Relaxed surfaces of CsCu4P2 (R-3m)

Miller indices refer to the conventional cell with roughly a = 4.0 Å, c = 27.4 Å. A slab's termination, or an adsorbate's site, needn't be the most stable one. Unless it was free, the lattice is the bulk crystal's, which may come from another functional.

A (0001) slab (4 Cs, 16 Cu and 8 P atoms), relaxed in r2SCAN:
28
Lattice="3.9732 0 0 0 6.8818 0 0 0 34.8553" pbc="T T F"
Cs 0 0.009 8.481
P 0 2.308 10.975
P 1.987 5.73 11.027
Cu 0 4.573 11.164
Cu 1.987 1.168 11.308
Cu 1.987 3.481 12.233
Cu 0 6.843 12.246
Cu 0 2.287 13.342
Cu 1.987 5.742 13.425
Cu 1.987 1.158 14.366
Cu 0 4.579 14.391
P 1.987 3.443 14.616
P 0 6.881 14.622
Cs 0 2.291 17.421
Cs 1.987 5.737 17.434
P 1.987 1.148 20.233
P 0 4.585 20.239
Cu 1.987 3.45 20.465
Cu 0 6.871 20.489
Cu 0 2.287 21.43
Cu 1.987 5.742 21.513
Cu 1.987 1.186 22.609
Cu 0 4.548 22.622
Cu 0 6.861 23.547
Cu 1.987 3.455 23.691
P 0 2.299 23.828
P 1.987 5.721 23.88
Cs 1.987 1.138 26.375

A (0001) slab with Cs beyond the crystal's formula (2 Cs, 4 Cu and 2 P atoms), relaxed in r2SCAN:
8
Lattice="3.9732 0 0 -1.9866 3.4409 0 0 0 25.6176" pbc="T T F"
Cs 0 0 8.481
P 0 2.294 10.997
Cu 1.987 1.147 11.266
Cu 0 0 12.247
Cu 0 2.294 13.371
Cu 1.987 1.147 14.352
P 0 0 14.621
Cs 0 2.294 17.136
